Relaxed point defects in HfO2 (P21/c)

Each is one defect in a periodic cell, named by the atoms that it adds and removes. Nearby atoms may have rearranged, and its site needn't be the most stable one. Unless it was free, the lattice is the bulk crystal's, which may come from another functional.

One interstitial F atom (FHf48O96, charge +1), relaxed in r2SCAN:
145
Lattice="-4.2497 10.3618 -5.2184 -4.2497 -10.3618 -5.2184 -6.8444 0 10.4574" pbc="T T T"
Hf -7.61 0.217 -8.914
O -8.691 -1.325 -7.714
O -6.862 -4.305 -7.022
O -6.873 0.879 -7.024
Hf -10.262 -0.207 -6.742
Hf -8.043 -2.8 -6.31
Hf -8.048 2.386 -6.293
O -6.322 -1.711 -6.017
O -6.323 3.463 -6.02
O -4.489 -9.105 -5.335
O -4.516 -3.92 -5.312
O -4.501 1.248 -5.328
O -9.626 1.274 -5.325
O -4.477 6.442 -5.334
O -9.13 -1.244 -5.108
O -7.302 -3.462 -4.433
O -7.298 1.721 -4.408
O -7.28 6.909 -4.406
Hf -5.583 -7.555 -4.128
Hf -10.708 -2.362 -4.146
Hf -5.605 -2.378 -4.118
Hf -5.58 2.809 -4.128
Hf -5.572 7.997 -4.132
Hf -8.474 -4.965 -3.71
Hf -3.36 -4.962 -3.684
Hf -8.48 0.229 -3.696
Hf -3.367 0.224 -3.676
Hf -8.457 5.41 -3.702
Hf -3.352 5.401 -3.696
O -6.762 -6.058 -3.406
O -11.88 -0.865 -3.406
O -6.78 -0.887 -3.387
O -6.753 4.314 -3.412
O -4.928 -9.021 -2.721
O -10.052 -3.838 -2.728
O -4.927 -3.841 -2.72
O -10.046 1.339 -2.716
O -4.939 1.331 -2.714
O -4.919 6.52 -2.728
O -4.449 -6.505 -2.481
O -9.571 -1.324 -2.512
O -4.453 -1.33 -2.486
O -9.544 3.836 -2.471
O -4.44 3.846 -2.491
O -7.702 -4.257 -1.88
O -2.609 -4.308 -1.801
O -12.85 0.868 -1.786
O -7.736 0.856 -1.792
O -2.613 0.872 -1.808
O -7.736 6.05 -1.799
Hf -6.013 -5.379 -1.524
Hf -11.132 -0.207 -1.512
Hf -6.027 -0.232 -1.5
Hf -6.011 4.965 -1.525
Hf -8.946 -2.796 -1.161
Hf -3.777 -2.803 -1.084
Hf -8.882 2.352 -1.067
Hf -3.799 2.369 -1.081
Hf -8.908 7.553 -1.077
O -7.22 -6.848 -0.758
O -12.284 -1.723 -0.781
O -2.065 -1.711 -0.805
O -12.273 3.441 -0.768
O -7.181 3.459 -0.797
O -2.079 3.455 -0.799
O -7.198 8.649 -0.804
O -7.235 -1.721 -0.747
O -10.431 -3.916 -0.086
O -5.314 -3.912 -0.118
O -10.467 1.252 -0.098
O -5.366 1.252 -0.106
O -10.485 6.418 -0.103
O -5.365 6.441 -0.121
O -10.014 -6.434 0.131
O -4.889 -6.433 0.135
O -9.972 -1.257 0.118
O -4.887 -1.258 0.132
O -9.964 3.917 0.131
O -4.876 3.921 0.117
O -7.918 -3.886 0.443
O -8.173 -8.629 0.821
O -13.246 -3.468 0.826
O -13.274 1.722 0.831
O -8.169 1.748 0.829
O -3.049 1.718 0.807
O -8.173 6.907 0.812
Hf -6.464 -7.543 1.104
Hf -11.531 -2.375 1.106
Hf -6.438 -2.363 1.112
Hf -11.558 2.802 1.118
Hf -6.438 2.811 1.098
Hf -9.321 0.22 1.533
Hf -4.223 0.222 1.532
Hf -9.407 -5.063 1.555
O -8.425 -3.152 1.64
Hf -9.332 5.404 1.551
O -12.731 -0.872 1.817
O -2.504 -0.862 1.808
O -7.538 -0.748 1.779
O -12.73 4.318 1.823
O -7.613 4.319 1.821
O -7.661 -6.057 1.932
O -5.807 -3.873 2.505
O -10.904 1.338 2.515
O -5.782 1.346 2.514
O -10.902 6.524 2.508
O -10.865 -3.865 2.575
O -10.41 -6.511 2.747
O -5.303 -1.353 2.732
O -10.432 -1.318 2.744
O -10.42 3.852 2.743
O -5.307 3.861 2.742
O -10.423 9.031 2.74
O -8.609 0.852 3.449
O -3.475 0.886 3.424
O -8.588 6.06 3.43
Hf -12.009 -5.397 3.737
F -8.69 -4.498 3.712
Hf -12.015 -0.198 3.703
Hf -6.878 -0.208 3.7
Hf -11.991 4.968 3.719
Hf -6.885 4.963 3.704
Hf -6.768 -5.469 3.755
Hf -4.655 2.375 4.142
Hf -9.759 -7.993 4.167
Hf -9.848 -2.72 4.207
Hf -9.781 2.374 4.15
Hf -9.763 7.565 4.158
O -8.047 -1.785 4.368
O -8.057 3.455 4.424
O -6.227 1.262 5.116
O -5.762 -1.259 5.343
O -10.856 -6.433 5.357
O -10.851 -1.265 5.352
O -10.853 3.924 5.356
O -10.844 9.108 5.352
O -9.043 1.726 6.047
O -9.053 -3.429 6.057
Hf -7.316 -2.378 6.318
Hf -7.335 2.79 6.319
Hf -5.096 0.214 6.754
O -8.482 -0.86 7.022
O -8.47 4.317 7.049
O -6.657 1.343 7.73
Hf -7.736 -0.213 8.929

One interstitial S atom (Hf24O48S, charge -2), loosely relaxed in r2SCAN:
73
Lattice="5.9795 -5.1809 -5.2321 5.9795 5.1809 -5.2321 3.3849 0 10.4436" pbc="T T T"
O 8.434 0.771 -7.069
Hf 10.17 -0.229 -6.734
Hf 7.332 2.34 -6.372
Hf 7.247 -2.787 -6.316
O 9.014 -1.787 -6.074
O 10.861 1.243 -5.362
O 6.159 -1.184 -5.181
O 11.29 -1.247 -5.104
O 6.25 3.894 -5.117
O 8.086 1.612 -4.568
O 7.683 -3.075 -4.307
Hf 9.699 -2.427 -4.182
Hf 9.699 2.827 -4.175
Hf 6.883 0.208 -3.756
Hf 11.968 0.203 -3.722
O 8.66 -0.82 -3.466
O 8.179 3.54 -2.869
O 5.353 1.339 -2.829
O 10.443 1.365 -2.765
O 5.269 -3.84 -2.719
O 5.812 -1.321 -2.542
O 10.927 -1.278 -2.485
O 5.687 3.89 -2.493
O 7.653 -4.316 -1.881
O 2.489 0.916 -1.855
O 7.667 0.879 -1.871
O 12.739 0.893 -1.824
Hf 9.355 -0.215 -1.564
Hf 4.234 -0.175 -1.523
Hf 14.441 -0.219 -1.533
Hf 6.643 2.481 -1.197
Hf 6.426 -2.804 -1.126
O 3.152 -1.916 -1.006
O 8.188 -1.746 -0.866
O 8.102 3.717 -0.509
O 5.148 1.351 -0.29
O 10.001 1.267 -0.161
O 5.481 -1.302 0.052
O 10.468 -1.264 0.097
O 7.21 -3.512 0.748
S 3.172 0.085 0.792
O 7.307 1.693 0.757
O 12.297 1.742 0.801
Hf 8.889 -2.393 1.041
Hf 8.925 2.847 1.13
Hf 6.014 0.253 1.434
Hf 11.132 0.205 1.477
Hf 0.864 0.168 1.562
O 7.713 -0.884 1.76
O 12.821 -0.88 1.763
O 7.682 4.264 1.911
O 9.526 -3.858 2.465
O 9.578 1.326 2.466
O 4.566 1.461 2.544
O 4.936 -1.309 2.71
O 10.019 -1.349 2.687
O 10.059 3.865 2.716
O 6.79 0.901 3.369
Hf 3.344 -0.269 3.637
Hf 8.453 -0.201 3.649
Hf 5.583 -2.793 4.11
Hf 5.585 2.391 4.121
O 7.293 -1.719 4.39
O 7.297 3.478 4.434
O 9.107 1.283 5.043
O 9.057 -3.951 5.086
O 4.016 1.238 5.09
O 4.531 -1.27 5.326
O 6.328 1.719 6.001
Hf 8.055 -2.358 6.3
Hf 8.041 2.8 6.291
Hf 5.152 0.23 6.72
O 6.883 -0.83 6.989

One interstitial S atom (Hf24O48S), loosely relaxed in r2SCAN:
73
Lattice="5.9795 -5.1809 -5.2321 5.9795 5.1809 -5.2321 3.3849 0 10.4436" pbc="T T T"
O 8.433 0.769 -7.042
Hf 10.182 -0.235 -6.763
Hf 7.324 2.348 -6.358
Hf 7.295 -2.757 -6.3
O 9.053 -1.754 -6.05
O 10.907 1.205 -5.368
O 6.182 -1.18 -5.154
O 11.326 -1.275 -5.09
O 6.265 3.949 -5.118
O 8.096 1.663 -4.512
O 7.806 -3.105 -4.309
Hf 9.868 2.669 -4.267
Hf 9.727 -2.303 -4.089
Hf 6.773 -4.901 -3.706
Hf 6.866 0.246 -3.716
Hf 12.027 0.196 -3.705
O 8.641 -0.752 -3.437
O 8.381 3.937 -3.294
O 10.465 1.356 -2.761
O 5.283 -3.827 -2.727
O 5.306 1.347 -2.716
O 5.819 -1.322 -2.545
O 10.923 -1.25 -2.48
O 5.773 3.87 -2.49
O 7.666 -4.34 -1.876
O 2.478 0.86 -1.769
O 7.627 0.917 -1.825
O 12.757 0.884 -1.82
Hf 4.205 -0.265 -1.539
Hf 9.343 -0.173 -1.533
Hf 14.478 -0.209 -1.539
Hf 6.497 -2.794 -1.133
Hf 6.437 2.384 -1.068
O 3.184 -1.978 -1.027
O 8.217 -1.735 -0.858
O 8.139 3.502 -0.762
O 4.839 1.261 -0.106
O 9.993 1.277 -0.138
O 5.516 -1.331 0.049
O 10.477 -1.246 0.115
O 7.225 -3.489 0.758
O 7.176 1.703 0.797
O 12.292 1.753 0.811
S 3.22 -0.093 0.942
Hf 8.9 -2.365 1.082
Hf 8.902 2.802 1.085
Hf 11.137 0.213 1.504
Hf 5.97 0.208 1.55
O 7.707 -0.876 1.8
O 12.865 -0.847 1.764
O 7.74 4.294 1.823
O 9.544 -3.835 2.496
O 9.552 1.335 2.478
O 4.523 1.496 2.605
O 10.034 -1.33 2.705
O 10.06 3.849 2.716
O 4.91 -1.317 2.752
O 6.756 0.874 3.432
Hf 8.463 -0.192 3.68
Hf 3.39 -0.21 3.766
Hf 5.599 -2.8 4.133
Hf 5.595 2.422 4.16
O 7.294 -1.714 4.406
O 7.329 3.472 4.416
O 9.087 -3.914 5.103
O 4.015 1.249 5.138
O 9.115 1.299 5.103
O 4.492 -1.246 5.353
O 6.318 1.758 6.056
Hf 8.04 -2.334 6.293
Hf 8.056 2.809 6.303
Hf 5.143 0.241 6.763
O 6.879 -0.814 6.994

One interstitial S atom (Hf24O48S, charge +2), loosely relaxed in r2SCAN:
73
Lattice="5.9795 -5.1809 -5.2321 5.9795 5.1809 -5.2321 3.3849 0 10.4436" pbc="T T T"
O 8.552 0.885 -7.022
Hf 10.432 -0.129 -6.835
Hf 7.278 2.423 -6.305
O 8.913 -1.646 -5.996
O 10.992 1.322 -5.383
O 11.331 -1.281 -5.159
S 8.581 -0.169 -5.183
O 6.121 -1.334 -5.082
O 6.242 3.9 -5.125
O 8.092 -3.46 -4.44
O 8.051 1.767 -4.355
Hf 9.893 -2.546 -4.113
Hf 9.828 2.817 -4.144
Hf 6.668 0.206 -3.661
Hf 12.029 0.216 -3.741
O 8.592 -0.88 -3.567
O 5.37 -3.845 -2.755
O 10.413 1.294 -2.774
O 5.245 1.359 -2.7
O 10.87 -1.374 -2.532
O 5.774 -1.323 -2.486
O 5.883 3.833 -2.526
O 7.645 -4.333 -1.819
O 7.604 0.806 -1.845
O 12.716 0.841 -1.841
O 2.494 0.892 -1.791
Hf 14.427 -0.242 -1.557
Hf 4.188 -0.229 -1.501
Hf 9.388 -0.178 -1.516
Hf 6.53 -2.774 -1.101
Hf 6.496 2.351 -1.095
O 8.24 -1.719 -0.863
O 3.046 -1.734 -0.795
O 8.195 3.419 -0.823
O 9.977 1.232 -0.124
O 4.87 1.26 -0.109
O 10.521 -1.256 0.109
O 5.39 -1.235 0.106
O 7.248 -3.456 0.794
O 7.194 1.702 0.792
O 12.282 1.679 0.797
Hf 8.948 -2.39 1.069
Hf 8.923 2.783 1.087
Hf 0.972 0.19 1.504
Hf 6.078 0.169 1.532
Hf 11.131 0.175 1.528
O 2.682 -0.856 1.792
O 7.78 -0.883 1.798
O 12.883 -0.87 1.849
O 7.726 4.279 1.786
O 9.54 -3.868 2.485
O 4.485 1.275 2.512
O 9.597 1.315 2.513
O 4.958 -1.37 2.724
O 10.069 -1.36 2.749
O 10.041 3.841 2.72
O 6.781 0.852 3.422
Hf 3.378 -0.245 3.714
Hf 8.47 -0.245 3.707
Hf 10.575 -2.889 4.121
Hf 5.581 -2.829 4.129
Hf 5.597 2.353 4.145
O 7.272 -1.754 4.408
O 7.297 3.451 4.423
O 9.109 -3.978 5.102
O 4.03 1.242 5.106
O 9.113 1.24 5.126
O 4.505 -1.278 5.347
O 6.322 1.719 6.034
Hf 7.984 -2.402 6.31
Hf 8.026 2.82 6.303
Hf 5.149 0.207 6.741
O 6.86 -0.874 7.043

One interstitial S atom (Hf24O48S, charge +4), loosely relaxed in r2SCAN:
73
Lattice="5.9795 -5.1809 -5.2321 5.9795 5.1809 -5.2321 3.3849 0 10.4436" pbc="T T T"
O 8.419 0.855 -7.004
Hf 10.106 -0.181 -6.742
Hf 7.311 2.402 -6.289
O 8.974 -1.693 -5.982
O 10.883 1.285 -5.347
O 6.244 -1.263 -5.141
O 11.377 -1.152 -5.132
O 6.222 3.949 -5.068
O 8.176 -3.703 -4.428
O 8.05 1.759 -4.367
Hf 9.916 -2.145 -4.212
Hf 9.861 2.608 -4.199
Hf 6.877 0.205 -3.705
Hf 12.128 0.236 -3.694
Hf 6.494 -4.98 -3.589
O 8.602 -0.888 -3.431
O 10.487 1.215 -2.753
O 5.167 -3.801 -2.691
O 5.346 1.318 -2.732
O 10.922 -1.512 -2.514
O 5.815 -1.337 -2.521
O 5.754 3.852 -2.473
O 7.573 -4.32 -1.882
O 2.506 0.889 -1.764
O 7.653 0.854 -1.815
O 12.79 0.882 -1.804
Hf 4.24 -0.22 -1.548
Hf 9.355 -0.222 -1.53
Hf 14.502 -0.207 -1.521
Hf 6.482 -2.777 -1.1
Hf 6.494 2.348 -1.122
O 3.096 -1.791 -0.816
O 8.179 -1.708 -0.801
O 8.151 3.487 -0.807
O 4.915 1.41 -0.182
O 9.993 1.269 -0.135
O 5.39 -1.236 0.122
O 10.506 -1.233 0.108
O 7.241 -3.472 0.766
O 7.226 1.707 0.765
O 12.288 1.752 0.797
S 3.227 0.343 0.895
Hf 8.95 -2.376 1.048
Hf 8.943 2.782 1.113
Hf 6.183 0.171 1.464
Hf 11.131 0.246 1.515
O 2.514 -0.773 1.685
O 7.767 -0.901 1.822
O 12.865 -0.838 1.808
O 7.776 4.278 1.848
O 4.096 0.994 2.064
O 9.571 -3.839 2.473
O 9.526 1.334 2.501
O 4.752 -1.403 2.733
O 10.036 -1.323 2.705
O 10.084 3.859 2.755
O 6.582 0.87 3.353
Hf 8.475 -0.19 3.716
Hf 3.353 -0.252 3.858
Hf 10.642 -2.755 4.032
Hf 5.583 -2.821 4.133
Hf 5.694 2.463 4.265
O 7.262 -1.662 4.42
O 7.367 3.467 4.46
O 4.039 1.285 5.028
O 9.166 -3.873 5.149
O 9.109 1.259 5.117
O 4.486 -1.244 5.381
O 6.324 1.748 6.096
Hf 7.996 -2.314 6.28
Hf 8.058 2.773 6.352
Hf 5.16 0.204 6.781
O 6.879 -0.825 7.046

One interstitial S atom (Hf24O48S, charge -1, atomic moments summing to 0.8 μB), loosely relaxed in r2SCAN:
73
Lattice="5.9795 -5.1809 -5.2321 5.9795 5.1809 -5.2321 3.3849 0 10.4436" pbc="T T T"
O 8.43 0.77 -7.074
Hf 10.173 -0.219 -6.759
Hf 7.327 2.34 -6.377
Hf 7.281 -2.773 -6.311
O 9.039 -1.758 -6.071
O 10.886 1.224 -5.369
O 6.178 -1.193 -5.168
O 11.316 -1.252 -5.105
O 6.241 3.903 -5.124
O 8.095 1.617 -4.569
O 7.797 -3.104 -4.328
Hf 9.786 2.731 -4.228
Hf 9.727 -2.34 -4.138
Hf 6.869 0.231 -3.742
Hf 12.005 0.206 -3.718
O 8.647 -0.778 -3.453
O 8.28 3.66 -3.027
O 5.328 1.351 -2.773
O 10.456 1.357 -2.763
O 5.268 -3.82 -2.727
O 5.817 -1.314 -2.546
O 10.918 -1.269 -2.496
O 5.722 3.882 -2.494
O 7.637 -4.334 -1.875
O 7.65 0.917 -1.857
O 2.489 0.891 -1.819
O 12.748 0.886 -1.822
Hf 9.346 -0.19 -1.552
Hf 4.21 -0.223 -1.53
Hf 14.458 -0.216 -1.541
Hf 6.455 -2.796 -1.136
Hf 6.506 2.418 -1.119
O 3.174 -1.959 -1.047
O 8.193 -1.734 -0.869
O 8.115 3.59 -0.639
O 5 1.315 -0.196
O 9.994 1.274 -0.154
O 5.476 -1.308 0.049
O 10.471 -1.255 0.092
O 7.211 -3.487 0.754
O 7.239 1.698 0.781
O 12.291 1.752 0.799
S 3.106 -0.052 0.852
Hf 8.898 -2.381 1.052
Hf 8.914 2.826 1.098
Hf 0.808 0.2 1.543
Hf 5.996 0.226 1.484
Hf 11.131 0.209 1.478
O 12.845 -0.857 1.747
O 7.718 -0.875 1.768
O 7.716 4.289 1.855
O 9.536 -3.847 2.474
O 9.561 1.33 2.467
O 4.532 1.468 2.541
O 4.943 -1.313 2.711
O 10.03 -1.341 2.689
O 10.06 3.858 2.705
O 6.765 0.877 3.396
Hf 3.353 -0.249 3.658
Hf 8.46 -0.201 3.657
Hf 5.59 -2.791 4.115
Hf 5.58 2.398 4.123
O 7.301 -1.722 4.389
O 7.305 3.467 4.407
O 9.088 -3.942 5.099
O 4.006 1.245 5.095
O 9.104 1.28 5.069
O 4.514 -1.256 5.321
O 6.31 1.739 6.017
Hf 8.04 -2.343 6.295
Hf 8.035 2.798 6.285
Hf 5.138 0.233 6.726
O 6.883 -0.812 6.979

One interstitial S atom (Hf24O48S, charge +1, atomic moments summing to 0.8 μB), loosely relaxed in r2SCAN:
73
Lattice="5.9795 -5.1809 -5.2321 5.9795 5.1809 -5.2321 3.3849 0 10.4436" pbc="T T T"
O 8.681 1.16 -7.282
Hf 10.396 -0.091 -6.883
Hf 7.299 2.412 -6.332
O 8.925 -1.693 -6.006
O 10.991 1.342 -5.408
S 8.562 -0.127 -5.301
O 11.317 -1.264 -5.155
O 6.118 -1.366 -5.059
O 6.244 3.882 -5.119
O 8.112 -3.542 -4.499
O 8.112 1.703 -4.43
Hf 9.827 -2.462 -4.09
Hf 12.019 0.212 -3.757
Hf 6.772 0.123 -3.614
O 8.442 -1.172 -3.191
O 5.407 -3.85 -2.788
O 10.415 1.293 -2.788
O 5.282 1.332 -2.707
O 5.737 -1.33 -2.452
O 10.906 -1.349 -2.522
O 5.864 3.834 -2.523
O 12.736 0.859 -1.878
O 7.678 -4.288 -1.841
O 2.508 0.91 -1.84
O 7.639 0.87 -1.845
Hf 14.422 -0.249 -1.557
Hf 4.192 -0.208 -1.491
Hf 9.363 -0.235 -1.514
Hf 6.543 -2.771 -1.096
Hf 6.464 2.362 -1.09
O 8.162 3.461 -0.794
O 3.014 -1.655 -0.74
O 8.171 -1.648 -0.692
O 9.982 1.245 -0.13
O 4.87 1.276 -0.108
O 10.515 -1.271 0.113
O 5.386 -1.222 0.126
O 12.33 1.621 0.671
O 7.256 -3.483 0.793
O 7.208 1.688 0.783
Hf 8.934 -2.373 1.113
Hf 3.861 -2.348 1.083
Hf 8.919 2.785 1.077
Hf 0.974 0.181 1.488
Hf 6.061 0.197 1.538
Hf 11.138 0.213 1.494
O 2.648 -0.911 1.842
O 12.859 -0.9 1.846
O 7.715 4.262 1.797
O 7.751 -0.895 1.855
O 9.545 -3.876 2.488
O 4.477 1.303 2.506
O 9.593 1.303 2.508
O 4.951 -1.351 2.726
O 10.031 3.838 2.717
O 10.073 -1.343 2.766
O 6.788 0.877 3.418
Hf 3.377 -0.242 3.719
Hf 8.472 -0.24 3.732
Hf 10.588 -2.902 4.121
Hf 5.579 -2.839 4.098
Hf 5.596 2.356 4.147
O 7.256 -1.725 4.42
O 7.296 3.456 4.439
O 9.111 -3.996 5.086
O 4.029 1.25 5.109
O 9.151 1.228 5.13
O 4.501 -1.281 5.343
O 6.347 1.688 6.015
Hf 7.968 -2.406 6.31
Hf 8.05 2.789 6.309
Hf 5.149 0.207 6.734
O 6.827 -0.914 7.06

One interstitial S atom (Hf24O48S, charge +3, atomic moments summing to 0.8 μB), loosely relaxed in r2SCAN:
73
Lattice="5.9795 -5.1809 -5.2321 5.9795 5.1809 -5.2321 3.3849 0 10.4436" pbc="T T T"
O 8.466 0.924 -7.032
Hf 10.142 -0.198 -6.728
O 9.001 -1.732 -6.035
O 10.846 1.279 -5.338
O 6.246 -1.272 -5.128
O 11.363 -1.23 -5.126
O 6.099 3.838 -5.076
O 8.188 -3.574 -4.492
O 8.097 1.747 -4.465
Hf 9.891 -2.326 -4.144
Hf 9.861 2.729 -4.12
Hf 6.971 0.226 -3.754
Hf 12.038 0.209 -3.697
Hf 6.646 -5.049 -3.621
O 8.638 -0.899 -3.453
O 5.361 1.32 -2.762
O 5.236 -3.838 -2.7
O 10.445 1.315 -2.73
O 5.914 -1.38 -2.557
O 10.938 -1.336 -2.505
O 5.745 3.841 -2.474
O 7.598 -4.341 -1.872
O 7.634 0.853 -1.839
O 12.763 0.885 -1.818
Hf 4.551 -0.214 -1.635
O 2.557 0.805 -1.596
Hf 9.355 -0.229 -1.524
Hf 14.427 -0.234 -1.514
Hf 6.498 -2.84 -1.081
Hf 6.514 2.393 -1.095
O 8.205 3.473 -0.855
O 8.191 -1.744 -0.822
O 2.995 -1.552 -0.789
O 4.949 1.269 -0.155
S 2.414 0.051 -0.109
O 9.993 1.258 -0.132
O 5.382 -1.269 0.065
O 10.478 -1.26 0.112
O 7.212 -3.479 0.788
O 7.206 1.742 0.791
O 12.292 1.738 0.79
Hf 8.916 -2.374 1.073
Hf 8.911 2.803 1.069
Hf 6.034 0.222 1.505
Hf 11.117 0.237 1.498
O 2.613 -0.852 1.724
O 7.718 -0.876 1.786
O 12.827 -0.855 1.813
O 7.77 4.319 1.813
O 9.663 -3.826 2.519
O 4.434 1.337 2.465
O 9.533 1.356 2.486
O 4.908 -1.339 2.698
O 10.019 -1.279 2.705
O 10.071 3.866 2.754
O 6.721 0.87 3.405
Hf 3.381 -0.18 3.681
Hf 8.413 -0.192 3.671
Hf 5.583 -2.81 4.129
Hf 10.592 -2.635 4.109
Hf 10.587 2.334 4.12
Hf 5.554 2.375 4.141
O 7.299 -1.712 4.423
O 7.252 3.443 4.422
O 9.145 -3.917 5.14
O 3.986 1.235 5.103
O 9.118 1.217 5.096
O 4.519 -1.254 5.333
O 6.27 1.685 6.086
Hf 8.011 -2.377 6.29
Hf 7.955 2.778 6.313
Hf 5.115 0.142 6.714
O 6.907 -0.845 7.083

One interstitial Ag atom (AgHf24O48, charge +1), loosely relaxed in r2SCAN:
73
Lattice="5.9795 -5.1809 -5.2321 5.9795 5.1809 -5.2321 3.3849 0 10.4436" pbc="T T T"
O 8.474 0.853 -7.025
Hf 10.172 -0.215 -6.71
Hf 7.299 -2.766 -6.308
Hf 7.334 2.385 -6.321
O 9.037 -1.739 -5.995
O 10.879 1.251 -5.32
O 6.237 -1.214 -5.153
O 11.35 -1.242 -5.078
O 6.227 3.931 -5.076
O 8.103 1.709 -4.469
O 7.864 -3.221 -4.246
Hf 9.786 -2.263 -4.078
Hf 9.828 2.74 -4.149
Hf 6.927 0.243 -3.745
Hf 12.038 0.22 -3.686
Hf 6.717 -4.991 -3.574
O 8.667 -0.761 -3.424
O 5.355 1.327 -2.768
O 5.253 -3.838 -2.682
O 10.462 1.343 -2.716
O 5.883 -1.367 -2.568
O 10.926 -1.316 -2.476
O 5.752 3.848 -2.446
O 7.615 -4.348 -1.78
O 2.574 0.899 -1.813
O 7.64 0.894 -1.814
O 12.757 0.87 -1.796
Hf 4.373 -0.253 -1.711
Hf 9.357 -0.183 -1.499
Hf 14.466 -0.219 -1.519
Hf 6.488 -2.806 -1.07
Hf 6.493 2.387 -1.064
O 3.119 -1.745 -0.86
O 8.204 -1.728 -0.826
O 8.171 3.484 -0.732
O 4.962 1.259 -0.149
O 10.009 1.274 -0.113
O 5.427 -1.273 0.081
O 10.498 -1.249 0.121
Ag 3.095 0.264 0.456
O 7.216 -3.451 0.816
O 7.223 1.73 0.821
O 12.322 1.734 0.796
Hf 8.937 -2.369 1.088
Hf 8.936 2.812 1.111
Hf 6.065 0.215 1.521
Hf 11.151 0.223 1.515
O 7.767 -0.854 1.791
O 12.861 -0.861 1.809
O 7.761 4.315 1.832
O 2.471 -1.091 1.978
O 9.584 -3.839 2.513
O 9.578 1.341 2.497
O 4.431 1.35 2.485
O 4.924 -1.314 2.708
O 10.066 -1.332 2.721
O 10.08 3.865 2.74
O 6.755 0.866 3.417
Hf 3.372 -0.241 3.748
Hf 8.494 -0.193 3.687
Hf 5.605 -2.796 4.139
Hf 5.587 2.376 4.141
O 7.33 -1.73 4.385
O 7.309 3.453 4.42
O 9.125 -3.932 5.122
O 4.02 1.254 5.123
O 9.145 1.282 5.093
O 4.526 -1.249 5.348
O 6.328 1.722 6.028
Hf 8.076 -2.389 6.256
Hf 8.03 2.802 6.299
Hf 5.151 0.227 6.758
O 6.908 -0.861 6.971

One interstitial Ag atom (AgHf24O48, charge +3), loosely relaxed in r2SCAN:
73
Lattice="5.9795 -5.1809 -5.2321 5.9795 5.1809 -5.2321 3.3849 0 10.4436" pbc="T T T"
O 8.452 0.847 -7.066
Hf 10.163 -0.214 -6.838
Hf 7.282 -2.763 -6.367
Hf 7.293 2.372 -6.371
O 9.075 -1.759 -6.086
O 10.721 1.218 -5.3
O 11.461 -1.2 -5.238
O 6.204 3.902 -5.166
O 6.257 -1.267 -5.122
O 8.147 -3.479 -4.414
Hf 10.078 -2.381 -4.378
O 7.995 1.726 -4.433
Hf 9.67 2.824 -4.115
Hf 6.792 0.257 -3.763
Hf 12.019 0.23 -3.7
O 8.626 -0.882 -3.518
O 5.299 1.34 -2.78
O 5.282 -3.849 -2.713
Ag 8.101 -2.58 -2.654
O 10.408 1.352 -2.729
O 10.919 -1.314 -2.594
O 5.794 3.848 -2.579
O 5.752 -1.336 -2.494
O 7.656 0.853 -1.88
O 7.575 -4.278 -1.791
O 2.465 0.877 -1.79
O 12.731 0.874 -1.83
Hf 4.163 -0.198 -1.569
Hf 14.455 -0.21 -1.571
Hf 9.425 -0.088 -1.548
Hf 6.532 2.377 -1.191
Hf 6.123 -2.783 -0.928
O 8.056 -1.681 -0.892
O 8.207 3.475 -0.874
O 3.046 -1.748 -0.829
O 4.944 1.264 -0.208
O 10 1.297 -0.142
O 10.417 -1.237 0.032
O 5.279 -1.246 0.134
O 7.127 -3.407 0.776
O 12.297 1.745 0.78
O 7.177 1.765 0.753
Hf 8.918 -2.4 1.059
Hf 8.909 2.828 1.063
Hf 0.798 0.107 1.473
Hf 6.059 0.216 1.495
Hf 11.114 0.228 1.475
O 7.756 -0.86 1.717
O 12.836 -0.855 1.734
O 2.567 -0.833 1.804
O 7.749 4.35 1.761
O 9.543 1.342 2.449
O 4.471 1.355 2.419
O 9.538 -3.825 2.458
O 4.923 -1.322 2.707
O 10.05 -1.337 2.676
O 10.044 3.856 2.687
O 6.75 0.853 3.377
Hf 8.477 -0.203 3.647
Hf 3.43 -0.237 3.688
Hf 5.615 -2.77 4.121
Hf 5.592 2.385 4.083
O 7.336 -1.723 4.38
O 7.291 3.455 4.357
O 3.966 1.287 5.046
O 9.171 -3.925 5.104
O 9.095 1.245 5.058
O 4.513 -1.227 5.309
O 6.271 1.743 5.989
Hf 7.994 2.789 6.247
Hf 8.018 -2.366 6.285
Hf 5.13 0.221 6.723
O 6.859 -0.834 6.992
